Relaxed structures from a DFT study of H at the coincidence interface of Rh(111) with N-terminated TiN(111)

They can include metastable forms and reference structures, such as a clean host or a free molecule. Learned potentials proposed many of the starting structures, and made any amorphous part.

A periodic cell (HN52Rh96Ti39), relaxed in r2SCAN with the first 42 atoms held:
188
Lattice="10.7495 0 0 -5.3747 9.3093 0 -5.3747 3.1031 21.6533" pbc="T T T"
Ti 5.374 3.112 17.783
Ti -2.484 3.81 17.783
Ti 0.38 4.551 17.793
Ti 3.301 5.223 17.793
Ti -4.519 5.936 17.786
Ti -1.626 6.723 17.834
Ti 1.259 7.416 17.793
Ti -6.606 8.067 17.834
Ti -0.823 9.596 17.786
Ti -8.7 10.267 17.783
Ti -5.842 10.967 17.786
Ti -2.952 11.709 17.834
Ti -3.728 8.833 17.927
N 0.761 2.892 18.72
N 3.7 3.566 18.724
N -1.254 5.034 18.724
N 1.647 5.73 18.673
N -6.202 6.382 18.72
N -0.368 7.916 18.72
N 2.494 8.59 18.724
N -3.282 7.118 18.843
N -5.437 9.304 18.843
N -2.466 10.077 18.843
N -4.146 4.289 18.853
N 0.416 10.743 18.853
N -7.455 11.467 18.853
Rh -2.357 3.338 20.601
Rh 0.396 3.372 20.629
Rh 3.08 3.438 20.626
Rh -5.03 3.458 20.601
Rh -1.055 5.634 20.626
Rh -6.436 5.826 20.629
Rh -3.788 5.757 20.551
Rh -2.447 7.959 20.623
Rh 0.23 7.992 20.629
Rh -7.835 8.117 20.626
Rh -5.126 8.16 20.623
Rh -1.035 10.319 20.551
Rh -9.172 10.393 20.601
Rh -6.362 10.422 20.551
Rh -3.612 10.38 20.623
Rh 1.647 5.73 20.652
Rh 2.974 1.828 1.137
Rh 0.289 1.861 1.137
Rh 1.61 4.164 1.132
Rh -2.398 6.533 1.136
Rh 0.307 6.549 1.131
Rh 3.023 6.484 1.131
Rh 5.678 6.49 1.137
Rh -1.027 8.844 1.137
Rh 4.363 8.833 1.137
Rh 5.684 1.849 1.157
Rh 8.368 1.859 1.158
Rh 4.319 4.143 1.153
Rh -1.065 4.211 1.153
Rh 7.014 4.177 1.157
Rh -3.729 8.835 1.158
Rh 1.686 8.841 1.154
Rh -1.039 1.074 3.332
Rh 1.646 1.079 3.325
Rh 4.33 1.08 3.332
Rh 7.023 1.074 3.341
Rh -2.379 3.412 3.339
Rh 0.307 3.41 3.324
Rh 2.984 3.408 3.338
Rh 5.674 3.409 3.342
Rh -3.723 5.739 3.333
Rh -1.035 5.741 3.338
Rh 1.647 5.735 3.327
Rh 4.331 5.737 3.325
Rh -5.069 8.059 3.325
Rh -2.382 8.063 3.325
Rh 0.304 8.056 3.325
Rh 2.994 8.054 3.337
Rh -1.045 2.625 5.52
Rh 1.648 2.627 5.524
Rh 4.34 2.631 5.532
Rh 7.022 2.632 5.531
Rh -2.387 4.958 5.532
Rh 0.3 4.955 5.519
Rh 2.996 4.957 5.518
Rh 5.686 4.957 5.521
Rh -3.727 7.286 5.532
Rh -1.041 7.292 5.527
Rh 1.646 7.292 5.519
Rh 4.34 7.283 5.526
Rh -5.071 9.61 5.524
Rh -2.384 9.616 5.532
Rh 0.301 9.62 5.521
Rh 2.99 9.62 5.534
Rh 8.348 1.825 7.726
Rh 0.322 1.862 7.704
Rh 3.004 1.88 7.721
Rh 5.649 1.884 7.727
Rh -3.692 4.206 7.727
Rh -1.017 4.16 7.706
Rh 1.656 4.19 7.705
Rh 4.348 4.224 7.708
Rh -2.368 6.505 7.723
Rh 0.302 6.506 7.704
Rh 2.982 6.514 7.706
Rh 5.693 6.529 7.725
Rh -3.707 8.826 7.691
Rh -1.065 8.841 7.726
Rh 1.607 8.834 7.711
Rh 4.3 8.816 7.71
H -5.166 9.719 8.868
Rh -2.339 3.328 9.876
Rh 0.376 3.357 9.902
Rh 3.064 3.469 9.89
Rh 5.741 3.513 9.898
Rh -1.019 5.645 9.892
Rh 1.647 5.732 9.868
Rh 4.343 5.83 9.893
Rh -2.415 8.004 9.923
Rh 0.215 8.028 9.896
Rh 2.886 8.087 9.897
Rh 1.531 10.401 9.899
Rh -1.028 10.459 9.947
Rh -3.668 5.712 9.96
Rh -5.098 8.112 9.959
Rh -6.506 10.377 10.026
Rh -3.625 10.391 9.951
N -2.021 2.155 11.68
N -4.176 4.337 11.682
N -3.312 7.172 11.67
N -5.379 9.297 11.702
N -2.501 10.024 11.683
N 0.384 10.693 11.68
N 0.797 2.869 11.8
N 3.661 3.542 11.802
N -1.254 5.077 11.8
N 1.646 5.73 11.848
N 4.546 6.425 11.798
N -0.408 7.896 11.797
N 2.53 8.567 11.806
Ti 7.019 2.625 12.596
Ti 4.115 1.862 12.734
Ti -0.851 3.394 12.691
Ti 2.033 4.044 12.728
Ti 4.917 4.735 12.687
Ti -2.938 5.521 12.734
Ti -0.01 6.238 12.728
Ti 2.911 6.908 12.731
Ti -4.972 7.644 12.749
Ti -2.083 8.347 12.742
Ti 0.867 9.06 12.69
Ti -6.994 9.795 12.75
Ti -4.137 10.501 12.745
N 5.374 3.1 14.024
N -2.496 3.814 14.022
N 2.059 10.273 14.026
N 2.469 2.376 14.072
N 0.4 4.536 14.087
N 3.303 5.247 14.087
N -4.549 5.974 14.059
N -1.671 6.693 14.069
N 1.233 7.404 14.088
N -6.612 8.118 14.075
N -3.729 8.831 14.069
N -0.844 9.549 14.057
N -5.793 10.972 14.063
Ti -4.146 4.281 15.232
Ti 0.421 10.746 15.234
Ti -7.463 11.472 15.235
Ti 0.797 2.848 15.266
Ti 3.718 3.553 15.26
Ti -1.275 5.024 15.259
Ti 1.644 5.728 15.261
Ti -6.184 6.434 15.265
Ti -3.31 7.177 15.293
Ti -0.426 7.905 15.263
Ti 2.492 8.61 15.262
Ti -5.371 9.296 15.295
Ti -2.505 10.023 15.292
N 2.057 4.054 16.436
N -0.011 6.211 16.435
N 2.891 6.923 16.436
N -3.729 2.627 16.461
N -0.848 3.34 16.454
N 4.962 4.766 16.454
N -2.907 5.483 16.467
N -4.961 7.643 16.502
N -2.083 8.359 16.5
N 0.822 9.083 16.454
N -7.042 9.797 16.467
N -4.143 10.494 16.502
N -1.239 11.219 16.467

A periodic cell (HN52Rh96Ti39), relaxed in r2SCAN with the first 42 atoms held:
188
Lattice="10.7495 0 0 -5.3747 9.3093 0 -5.3747 3.1031 21.6533" pbc="T T T"
Ti 5.374 3.112 17.783
Ti -2.484 3.81 17.783
Ti 0.38 4.551 17.793
Ti 3.301 5.223 17.793
Ti -4.519 5.936 17.786
Ti -1.626 6.723 17.834
Ti 1.259 7.416 17.793
Ti -6.606 8.067 17.834
Ti -0.823 9.596 17.786
Ti -8.7 10.267 17.783
Ti -5.842 10.967 17.786
Ti -2.952 11.709 17.834
Ti -3.728 8.833 17.927
N 0.761 2.892 18.72
N 3.7 3.566 18.724
N -1.254 5.034 18.724
N 1.647 5.73 18.673
N -6.202 6.382 18.72
N -0.368 7.916 18.72
N 2.494 8.59 18.724
N -3.282 7.118 18.843
N -5.437 9.304 18.843
N -2.466 10.077 18.843
N -4.146 4.289 18.853
N 0.416 10.743 18.853
N -7.455 11.467 18.853
Rh -2.357 3.338 20.601
Rh 0.396 3.372 20.629
Rh 3.08 3.438 20.626
Rh -5.03 3.458 20.601
Rh -1.055 5.634 20.626
Rh -6.436 5.826 20.629
Rh -3.788 5.757 20.551
Rh -2.447 7.959 20.623
Rh 0.23 7.992 20.629
Rh -7.835 8.117 20.626
Rh -5.126 8.16 20.623
Rh -1.035 10.319 20.551
Rh -9.172 10.393 20.601
Rh -6.362 10.422 20.551
Rh -3.612 10.38 20.623
Rh 1.647 5.73 20.652
Rh 2.973 1.827 1.137
Rh 0.287 1.86 1.137
Rh 1.609 4.163 1.132
Rh -2.399 6.532 1.135
Rh 0.305 6.547 1.131
Rh 3.023 6.482 1.131
Rh 5.678 6.489 1.135
Rh -1.028 8.843 1.137
Rh 4.362 8.832 1.137
Rh 5.684 1.847 1.158
Rh 8.367 1.859 1.159
Rh 4.319 4.141 1.154
Rh -1.065 4.21 1.154
Rh 7.014 4.176 1.157
Rh -3.73 8.835 1.158
Rh 1.685 8.84 1.154
Rh -1.041 1.071 3.333
Rh 1.644 1.075 3.325
Rh 4.328 1.078 3.332
Rh 7.021 1.072 3.342
Rh -2.381 3.409 3.341
Rh 0.305 3.408 3.325
Rh 2.983 3.407 3.336
Rh 5.673 3.407 3.34
Rh -3.724 5.738 3.333
Rh -1.037 5.74 3.338
Rh 1.646 5.734 3.327
Rh 4.33 5.736 3.325
Rh -5.071 8.058 3.327
Rh -2.384 8.062 3.325
Rh 0.303 8.055 3.325
Rh 2.992 8.052 3.339
Rh -1.046 2.624 5.522
Rh 1.641 2.625 5.515
Rh 4.338 2.629 5.532
Rh 7.021 2.629 5.532
Rh -2.391 4.956 5.531
Rh 0.295 4.953 5.519
Rh 2.996 4.955 5.518
Rh 5.686 4.957 5.518
Rh -3.728 7.283 5.531
Rh -1.044 7.29 5.526
Rh 1.644 7.29 5.52
Rh 4.338 7.283 5.527
Rh -5.073 9.607 5.533
Rh -2.388 9.61 5.533
Rh 0.299 9.618 5.522
Rh 2.988 9.615 5.535
Rh 0.291 1.817 7.709
Rh 8.358 1.815 7.729
Rh 3.014 1.854 7.702
Rh 5.649 1.88 7.731
Rh -3.693 4.201 7.729
Rh -1.029 4.16 7.705
Rh 1.65 4.21 7.687
Rh 4.359 4.227 7.705
Rh -2.372 6.502 7.724
Rh 0.297 6.506 7.705
Rh 2.984 6.516 7.706
Rh 5.692 6.536 7.726
Rh -3.731 8.823 7.703
Rh -1.07 8.834 7.728
Rh 1.606 8.831 7.708
Rh 4.316 8.826 7.726
H 1.712 2.615 8.857
Rh -2.337 3.308 9.89
Rh 0.346 3.364 9.928
Rh 3.084 3.491 9.91
Rh 5.74 3.509 9.896
Rh -1.026 5.642 9.891
Rh 1.644 5.747 9.871
Rh 4.348 5.835 9.894
Rh -2.431 8.002 9.918
Rh 0.208 8.027 9.896
Rh -5.107 8.131 9.919
Rh 2.894 8.091 9.892
Rh 1.536 10.396 9.892
Rh -3.672 5.708 9.967
Rh -6.488 10.352 9.974
Rh -3.654 10.354 9.957
Rh -1.027 10.452 9.975
N -2.021 2.156 11.68
N -4.175 4.341 11.681
N -3.31 7.173 11.671
N -5.376 9.301 11.673
N -2.499 10.024 11.684
N 0.382 10.693 11.679
N 0.797 2.868 11.813
N 3.664 3.545 11.816
N -1.253 5.08 11.802
N 1.646 5.731 11.849
N 4.547 6.425 11.8
N -0.406 7.896 11.799
N 2.532 8.568 11.803
Ti 7.021 2.627 12.594
Ti 4.115 1.863 12.742
Ti -0.852 3.395 12.693
Ti 2.033 4.046 12.733
Ti 4.921 4.738 12.692
Ti -2.936 5.523 12.736
Ti -0.008 6.239 12.731
Ti 2.913 6.91 12.73
Ti -4.972 7.649 12.738
Ti -2.082 8.348 12.741
Ti 0.869 9.062 12.69
Ti -6.991 9.802 12.738
Ti -4.135 10.503 12.748
N 5.375 3.1 14.025
N -2.496 3.816 14.023
N 2.06 10.275 14.023
N 2.469 2.376 14.075
N 0.4 4.537 14.09
N 3.303 5.249 14.09
N -4.549 5.977 14.057
N -1.67 6.693 14.07
N 1.235 7.406 14.088
N -6.61 8.12 14.07
N -3.729 8.832 14.066
N -0.844 9.55 14.059
N -5.793 10.971 14.061
Ti -4.147 4.281 15.234
Ti 0.423 10.747 15.234
Ti -7.463 11.472 15.233
Ti 0.798 2.848 15.267
Ti 3.718 3.554 15.262
Ti -1.274 5.025 15.261
Ti 1.646 5.731 15.262
Ti -6.183 6.436 15.264
Ti -3.31 7.178 15.291
Ti -0.426 7.907 15.264
Ti 2.494 8.612 15.259
Ti -5.37 9.297 15.292
Ti -2.504 10.022 15.293
N 2.057 4.055 16.436
N -0.011 6.212 16.436
N 2.892 6.925 16.436
N -3.728 2.627 16.461
N -0.848 3.34 16.454
N 4.963 4.767 16.454
N -2.907 5.483 16.467
N -4.961 7.644 16.501
N -2.082 8.359 16.501
N 0.823 9.084 16.454
N -7.041 9.797 16.466
N -4.143 10.495 16.501
N -1.238 11.219 16.467

A periodic cell (HN52Rh96Ti39), relaxed in r2SCAN with the first 42 atoms held:
188
Lattice="10.7495 0 0 -5.3747 9.3093 0 -5.3747 3.1031 21.6533" pbc="T T T"
Ti 5.374 3.112 17.783
Ti -2.484 3.81 17.783
Ti 0.38 4.551 17.793
Ti 3.301 5.223 17.793
Ti -4.519 5.936 17.786
Ti -1.626 6.723 17.834
Ti 1.259 7.416 17.793
Ti -6.606 8.067 17.834
Ti -0.823 9.596 17.786
Ti -8.7 10.267 17.783
Ti -5.842 10.967 17.786
Ti -2.952 11.709 17.834
Ti -3.728 8.833 17.927
N 0.761 2.892 18.72
N 3.7 3.566 18.724
N -1.254 5.034 18.724
N 1.647 5.73 18.673
N -6.202 6.382 18.72
N -0.368 7.916 18.72
N 2.494 8.59 18.724
N -3.282 7.118 18.843
N -5.437 9.304 18.843
N -2.466 10.077 18.843
N -4.146 4.289 18.853
N 0.416 10.743 18.853
N -7.455 11.467 18.853
Rh -2.357 3.338 20.601
Rh 0.396 3.372 20.629
Rh 3.08 3.438 20.626
Rh -5.03 3.458 20.601
Rh -1.055 5.634 20.626
Rh -6.436 5.826 20.629
Rh -3.788 5.757 20.551
Rh -2.447 7.959 20.623
Rh 0.23 7.992 20.629
Rh -7.835 8.117 20.626
Rh -5.126 8.16 20.623
Rh -1.035 10.319 20.551
Rh -9.172 10.393 20.601
Rh -6.362 10.422 20.551
Rh -3.612 10.38 20.623
Rh 1.647 5.73 20.652
Rh 2.973 1.826 1.135
Rh 0.288 1.858 1.135
Rh 1.609 4.162 1.132
Rh -2.399 6.531 1.137
Rh 0.306 6.546 1.131
Rh 3.023 6.481 1.132
Rh 5.678 6.488 1.137
Rh -1.028 8.842 1.137
Rh 4.362 8.831 1.136
Rh 5.683 1.846 1.158
Rh 8.367 1.857 1.158
Rh 4.319 4.14 1.154
Rh -1.065 4.209 1.154
Rh 7.014 4.175 1.158
Rh -3.73 8.834 1.156
Rh 1.685 8.839 1.154
Rh -1.04 1.071 3.332
Rh 1.644 1.074 3.326
Rh 4.328 1.077 3.332
Rh 7.022 1.071 3.341
Rh -2.381 3.407 3.341
Rh 0.306 3.404 3.324
Rh 2.983 3.404 3.337
Rh 5.673 3.405 3.341
Rh -3.724 5.735 3.334
Rh -1.038 5.737 3.338
Rh 1.646 5.73 3.326
Rh 4.332 5.732 3.325
Rh -5.07 8.056 3.325
Rh -2.386 8.059 3.325
Rh 0.301 8.053 3.323
Rh 2.995 8.052 3.337
Rh -1.045 2.62 5.52
Rh 1.642 2.619 5.524
Rh 4.336 2.624 5.533
Rh 7.021 2.627 5.534
Rh 0.299 4.947 5.517
Rh -2.39 4.952 5.536
Rh 2.994 4.95 5.519
Rh 5.685 4.953 5.522
Rh -3.728 7.282 5.533
Rh -1.045 7.289 5.526
Rh 1.644 7.286 5.507
Rh 4.339 7.282 5.527
Rh -5.072 9.607 5.53
Rh -2.39 9.61 5.53
Rh 0.295 9.616 5.519
Rh 2.991 9.614 5.534
Rh 0.318 1.826 7.725
Rh 8.363 1.815 7.731
Rh 2.989 1.867 7.724
Rh 5.643 1.877 7.732
Rh -1.018 4.144 7.709
Rh -3.692 4.195 7.73
Rh 1.653 4.167 7.701
Rh 4.349 4.213 7.708
Rh -2.377 6.499 7.727
Rh 0.274 6.483 7.683
Rh 3.009 6.498 7.688
Rh 5.695 6.532 7.727
Rh -3.73 8.833 7.704
Rh -1.084 8.841 7.722
Rh 4.332 8.832 7.72
Rh 1.608 8.858 7.689
H 1.594 7.295 8.816
Rh -2.33 3.299 9.898
Rh 0.379 3.342 9.895
Rh 3.065 3.464 9.888
Rh 5.737 3.502 9.893
Rh -1.033 5.629 9.894
Rh 1.647 5.7 9.891
Rh 4.361 5.819 9.9
Rh -2.439 7.998 9.919
Rh 0.184 8.034 9.917
Rh -5.106 8.13 9.921
Rh 2.922 8.102 9.918
Rh -3.656 10.376 9.922
Rh 1.529 10.407 9.905
Rh -3.672 5.699 9.97
Rh -6.467 10.354 9.959
Rh -1.047 10.446 9.962
N -2.021 2.159 11.684
N -4.174 4.343 11.68
N -3.312 7.175 11.673
N -5.376 9.303 11.675
N -2.5 10.028 11.673
N 0.387 10.694 11.685
N 0.796 2.871 11.799
N 3.661 3.544 11.802
N -1.255 5.08 11.804
N 4.547 6.427 11.8
N -0.41 7.898 11.813
N 2.531 8.573 11.816
N 1.646 5.73 11.863
Ti 7.021 2.63 12.597
Ti 4.115 1.865 12.734
Ti -0.851 3.396 12.691
Ti 2.033 4.042 12.731
Ti 4.918 4.737 12.688
Ti -2.938 5.526 12.738
Ti -0.011 6.239 12.735
Ti 2.913 6.911 12.735
Ti -4.972 7.649 12.74
Ti -2.086 8.351 12.742
Ti 0.869 9.064 12.696
Ti -6.989 9.806 12.738
Ti -4.135 10.504 12.737
N 5.375 3.102 14.024
N -2.496 3.818 14.024
N 2.061 10.277 14.027
N 2.469 2.377 14.07
N 0.4 4.535 14.09
N 3.304 5.248 14.09
N -4.55 5.977 14.058
N -1.671 6.695 14.072
N 1.235 7.406 14.092
N -6.609 8.121 14.073
N -3.729 8.834 14.064
N -0.845 9.553 14.06
N -5.791 10.974 14.059
Ti -4.147 4.283 15.233
Ti 0.422 10.749 15.234
Ti -7.462 11.473 15.235
Ti 0.798 2.848 15.265
Ti 3.718 3.555 15.26
Ti -1.274 5.025 15.262
Ti 1.646 5.731 15.263
Ti -6.183 6.436 15.264
Ti -3.31 7.179 15.292
Ti -0.426 7.907 15.265
Ti 2.495 8.613 15.262
Ti -5.37 9.298 15.291
Ti -2.504 10.024 15.292
N 2.058 4.055 16.436
N -0.011 6.212 16.436
N 2.892 6.925 16.436
N -3.729 2.628 16.461
N -0.847 3.34 16.454
N 4.963 4.767 16.454
N -2.907 5.484 16.467
N -4.961 7.645 16.501
N -2.083 8.36 16.501
N 0.823 9.085 16.454
N -7.041 9.798 16.466
N -4.143 10.495 16.501
N -1.239 11.22 16.467

A periodic cell (HN52Rh96Ti39), relaxed in r2SCAN with the first 42 atoms held:
188
Lattice="10.7495 0 0 -5.3747 9.3093 0 -5.3747 3.1031 21.6533" pbc="T T T"
Ti 5.374 3.112 17.783
Ti -2.484 3.81 17.783
Ti 0.38 4.551 17.793
Ti 3.301 5.223 17.793
Ti -4.519 5.936 17.786
Ti -1.626 6.723 17.834
Ti 1.259 7.416 17.793
Ti -6.606 8.067 17.834
Ti -0.823 9.596 17.786
Ti -8.7 10.267 17.783
Ti -5.842 10.967 17.786
Ti -2.952 11.709 17.834
Ti -3.728 8.833 17.927
N 0.761 2.892 18.72
N 3.7 3.566 18.724
N -1.254 5.034 18.724
N 1.647 5.73 18.673
N -6.202 6.382 18.72
N -0.368 7.916 18.72
N 2.494 8.59 18.724
N -3.282 7.118 18.843
N -5.437 9.304 18.843
N -2.466 10.077 18.843
N -4.146 4.289 18.853
N 0.416 10.743 18.853
N -7.455 11.467 18.853
Rh -2.357 3.338 20.601
Rh 0.396 3.372 20.629
Rh 3.08 3.438 20.626
Rh -5.03 3.458 20.601
Rh -1.055 5.634 20.626
Rh -6.436 5.826 20.629
Rh -3.788 5.757 20.551
Rh -2.447 7.959 20.623
Rh 0.23 7.992 20.629
Rh -7.835 8.117 20.626
Rh -5.126 8.16 20.623
Rh -1.035 10.319 20.551
Rh -9.172 10.393 20.601
Rh -6.362 10.422 20.551
Rh -3.612 10.38 20.623
Rh 1.647 5.73 20.652
Rh 2.972 1.827 1.137
Rh 0.287 1.86 1.136
Rh 1.608 4.162 1.131
Rh -2.4 6.532 1.136
Rh 0.305 6.547 1.131
Rh 3.022 6.482 1.132
Rh 5.676 6.489 1.137
Rh -1.029 8.843 1.137
Rh 4.361 8.832 1.137
Rh 5.683 1.847 1.158
Rh 8.366 1.858 1.158
Rh 4.318 4.141 1.154
Rh -1.066 4.21 1.153
Rh 7.013 4.175 1.158
Rh -3.731 8.835 1.158
Rh 1.685 8.84 1.153
Rh -1.041 1.07 3.332
Rh 1.642 1.076 3.326
Rh 4.325 1.078 3.332
Rh 7.021 1.072 3.341
Rh -2.383 3.409 3.341
Rh 0.305 3.406 3.327
Rh 2.981 3.406 3.34
Rh 5.67 3.407 3.341
Rh -3.726 5.737 3.333
Rh -1.039 5.738 3.338
Rh 1.645 5.733 3.328
Rh 4.33 5.735 3.326
Rh -5.072 8.057 3.327
Rh -2.387 8.061 3.325
Rh 0.301 8.054 3.323
Rh 2.992 8.051 3.337
Rh -1.047 2.622 5.52
Rh 1.638 2.624 5.526
Rh 4.331 2.627 5.535
Rh 7.019 2.628 5.533
Rh 0.295 4.949 5.516
Rh -2.392 4.953 5.533
Rh 2.992 4.955 5.519
Rh 5.682 4.955 5.523
Rh -3.73 7.284 5.534
Rh -1.045 7.286 5.525
Rh 1.641 7.286 5.518
Rh 4.337 7.282 5.528
Rh -5.077 9.609 5.532
Rh -2.392 9.613 5.531
Rh 0.296 9.618 5.514
Rh 2.986 9.617 5.535
Rh 0.311 1.83 7.724
Rh 8.366 1.821 7.731
Rh 2.975 1.877 7.723
Rh 5.641 1.908 7.717
Rh -3.695 4.199 7.732
Rh -1.02 4.151 7.707
Rh 1.65 4.186 7.704
Rh 4.343 4.223 7.711
Rh -2.374 6.499 7.724
Rh 0.297 6.489 7.702
Rh 2.981 6.512 7.705
Rh 5.69 6.535 7.724
Rh -3.736 8.836 7.703
Rh -1.094 8.823 7.705
Rh 1.628 8.818 7.692
Rh 4.318 8.829 7.723
H 0.267 9.641 8.878
Rh -2.331 3.31 9.892
Rh 0.375 3.348 9.894
Rh 3.059 3.475 9.891
Rh 5.735 3.525 9.906
Rh -1.026 5.635 9.89
Rh 1.643 5.732 9.867
Rh 4.345 5.831 9.894
Rh -2.446 8 9.925
Rh 0.205 7.994 9.916
Rh -5.109 8.13 9.919
Rh 2.907 8.085 9.896
Rh -3.677 10.38 9.911
Rh -3.671 5.713 9.954
Rh -6.471 10.356 9.96
Rh 1.543 10.414 9.958
Rh -1.087 10.457 10.004
N -2.022 2.157 11.681
N -4.174 4.337 11.688
N -3.309 7.172 11.673
N -5.373 9.302 11.672
N -2.495 10.03 11.667
N 0.388 10.698 11.707
N 0.799 2.869 11.796
N 3.663 3.544 11.801
N -1.254 5.078 11.801
N 1.648 5.729 11.848
N 4.548 6.424 11.799
N -0.405 7.895 11.813
N 2.535 8.567 11.802
Ti 7.024 2.629 12.61
Ti 4.117 1.866 12.747
Ti -0.85 3.393 12.686
Ti 2.035 4.044 12.727
Ti 4.919 4.736 12.689
Ti -2.938 5.523 12.736
Ti -0.008 6.235 12.732
Ti 2.913 6.909 12.729
Ti -4.971 7.648 12.738
Ti -2.082 8.348 12.742
Ti 0.874 9.061 12.697
Ti -6.986 9.8 12.736
Ti -4.132 10.503 12.738
N 5.375 3.102 14.029
N -2.494 3.817 14.025
N 2.063 10.274 14.028
N 2.47 2.377 14.071
N 0.402 4.535 14.087
N 3.304 5.248 14.088
N -4.548 5.977 14.058
N -1.669 6.693 14.071
N 1.237 7.404 14.09
N -6.608 8.12 14.07
N -3.727 8.834 14.062
N -0.843 9.55 14.062
N -5.789 10.973 14.056
Ti -4.146 4.283 15.236
Ti 0.424 10.747 15.238
Ti -7.46 11.472 15.233
Ti 0.799 2.848 15.264
Ti 3.718 3.555 15.261
Ti -1.273 5.024 15.26
Ti 1.647 5.73 15.262
Ti -6.182 6.436 15.263
Ti -3.309 7.179 15.29
Ti -0.425 7.907 15.265
Ti 2.497 8.613 15.261
Ti -5.368 9.298 15.29
Ti -2.504 10.023 15.292
N 2.058 4.055 16.436
N -0.01 6.212 16.436
N 2.893 6.925 16.436
N -3.727 2.628 16.462
N -0.847 3.34 16.453
N 4.963 4.767 16.454
N -2.907 5.484 16.466
N -4.96 7.644 16.5
N -2.082 8.36 16.5
N 0.824 9.084 16.455
N -7.039 9.797 16.466
N -4.142 10.495 16.5
N -1.238 11.22 16.467
